Relaxed surfaces of CoAlTa2Sc10Nb10O48 (P1)

Miller indices refer to the conventional cell with roughly a = 6.9 Å, b = 17.0 Å, c = 7.0 Å, alpha = 90.1°, beta = 86.5°, gamma = 90.0°. A slab's termination, or an adsorbate's site, needn't be the most stable one. Unless it was free, the lattice is the bulk crystal's, which may come from another functional.

A (010) slab (2 Al, 2 Co, 20 Nb, 96 O, 20 Sc and 4 Ta atoms), relaxed in r2SCAN with the first 48 atoms held:
144
Lattice="9.5472 0 0 -0.1056 10.136 0 0 0 30.7079" pbc="T T F"
O 3.626 0.28 6.216
O 8.398 0.283 6.22
O 1.125 2.242 6.222
O 5.9 2.242 6.215
O 8.346 5.347 6.216
O 3.57 5.35 6.22
O 1.073 7.309 6.215
O 5.845 7.31 6.221
Sc 2.348 3.796 6.806
Sc 7.123 3.795 6.802
Sc 2.296 8.862 6.8
Sc 7.069 8.864 6.804
Nb -0.013 1.261 7.304
Nb 4.763 1.261 7.297
Nb -0.064 6.329 7.297
Nb 4.708 6.329 7.304
O 3.668 2.81 7.848
O 5.806 4.779 7.85
O 8.388 7.878 7.848
O 0.98 9.846 7.849
O 5.75 9.846 7.85
O 8.439 2.813 7.853
O 1.028 4.779 7.85
O 3.612 7.881 7.852
O 3.708 0.293 9.031
O 8.483 0.289 9.032
O 1.04 2.235 9.034
O 5.819 2.229 9.029
O 3.656 5.356 9.032
O 8.427 5.361 9.03
O 0.991 7.297 9.029
O 5.76 7.302 9.035
Nb 4.739 3.791 9.498
Nb 9.506 3.8 9.501
Nb -0.088 8.859 9.498
Nb 4.68 8.868 9.501
Sc 2.375 1.262 10.274
Sc 7.151 1.262 10.279
Sc 2.324 6.33 10.279
Sc 7.096 6.33 10.274
O 3.489 2.996 10.658
O 8.26 2.999 10.664
O 1.211 4.597 10.661
O 5.983 4.594 10.658
O 3.433 8.067 10.664
O 8.209 8.064 10.658
O 1.156 9.662 10.658
O 5.932 9.664 10.661
O 3.514 0.466 11.969
O 8.287 0.463 11.971
O 1.236 2.059 11.97
O 6.01 2.062 11.97
O 3.461 5.531 11.971
O 8.235 5.534 11.969
O 1.184 7.129 11.97
O 5.956 7.127 11.97
Sc 2.349 3.795 12.349
Sc 7.069 8.863 12.349
Sc 7.122 3.798 12.351
Sc 2.296 8.866 12.35
Nb -0.013 1.263 13.128
Nb 4.763 1.262 13.128
Nb -0.063 6.33 13.128
Nb 4.708 6.331 13.128
O 3.695 2.852 13.577
O 8.467 2.852 13.578
O 1.003 4.74 13.576
O 5.776 4.742 13.578
O 3.641 7.92 13.578
O 8.415 7.919 13.577
O 0.95 9.81 13.578
O 5.724 9.808 13.576
O 3.722 0.318 14.783
O 8.496 0.32 14.787
O 1.028 2.207 14.784
O 5.801 2.205 14.787
O 3.669 5.388 14.788
O 8.443 5.385 14.783
O 0.975 7.273 14.787
O 5.749 7.275 14.783
Nb -0.038 3.797 15.236
Nb 4.735 3.796 15.235
Nb -0.091 8.864 15.235
Nb 4.682 8.865 15.236
Sc 2.375 1.262 16.004
Sc 7.149 1.262 16.015
Sc 2.322 6.331 16.016
Sc 7.096 6.33 16.003
O 3.486 3.001 16.392
O 8.259 3.002 16.393
O 1.212 4.591 16.393
O 5.985 4.592 16.392
O 3.432 8.07 16.393
O 8.206 8.069 16.391
O 1.159 9.66 16.392
O 5.933 9.659 16.392
O 3.504 0.471 17.697
O 8.279 0.476 17.713
O 6.018 2.049 17.713
O 1.246 2.054 17.697
O 3.453 5.544 17.714
O 8.225 5.538 17.697
O 1.191 7.117 17.714
O 5.967 7.123 17.696
Sc 2.353 3.799 18.097
Sc 7.118 3.795 18.096
Sc 2.291 8.863 18.097
Sc 7.074 8.866 18.096
Nb -0.004 1.275 18.854
Nb 4.754 1.25 18.854
Nb 4.718 6.344 18.854
Nb 9.473 6.318 18.855
O 3.758 2.877 19.291
O 8.52 2.879 19.293
O 0.95 4.712 19.293
O 5.713 4.716 19.291
O 3.694 7.948 19.293
O 8.478 7.945 19.291
O 0.886 9.783 19.292
O 5.671 9.781 19.293
O 3.654 0.29 20.501
O 8.402 0.306 20.534
O 1.095 2.234 20.501
O 5.894 2.218 20.534
O 3.576 5.374 20.535
O 8.375 5.358 20.501
O 1.067 7.286 20.535
O 5.816 7.302 20.501
Ta -0.039 3.797 21.02
Ta 4.736 3.797 20.979
Ta -0.09 8.865 20.979
Ta 4.682 8.864 21.02
Al 7.149 1.263 21.382
Al 2.322 6.331 21.383
Co 2.375 1.264 21.496
Co 7.096 6.332 21.499
O 8.277 2.671 21.943
O 1.194 4.921 21.943
O 3.45 7.739 21.943
O 5.914 9.99 21.943
O 3.539 2.707 21.976
O 5.933 4.885 21.977
O 8.258 7.774 21.977
O 1.105 9.953 21.975
